Relaxed surfaces of YInTe2 (R-3m)

Miller indices refer to the conventional cell with roughly a = 4.4 Å, c = 23.4 Å. A slab's termination, or an adsorbate's site, needn't be the most stable one. Unless it was free, the lattice is the bulk crystal's, which may come from another functional.

A (0001) slab (4 In, 8 Te and 4 Y atoms), relaxed in r2SCAN+rVV10:
16
Lattice="4.3772 0 0 0 7.5815 0 0 0 31.3332" pbc="T T F"
In 0 0.086 8.012
Te 0 2.546 9.892
Te 2.189 6.315 9.866
Y 2.189 1.279 11.629
Y 0 5.04 11.672
Te 2.189 3.803 13.44
Te 0 7.573 13.424
In 2.189 6.335 15.628
In 0 2.51 15.705
Te 2.189 1.272 17.909
Te 0 5.042 17.894
Y 2.189 3.805 19.661
Y 0 7.566 19.704
Te 2.189 6.299 21.441
Te 0 2.53 21.467
In 2.189 1.178 23.321

A (0001) slab (2 In, 4 Te and 2 Y atoms), relaxed in r2SCAN+rVV10 with the first 3 atoms held:
8
Lattice="4.3772 0 0 -2.1886 3.7907 0 0 0 29.1012" pbc="T T F"
In 0 0 13.435
Te 0 2.527 15.667
Y 2.189 1.264 17.443
Te 0 0 8.016
Y 0 2.527 9.585
Te 2.189 1.264 11.566
Te 0 0 19.341
In 0 2.527 21.287
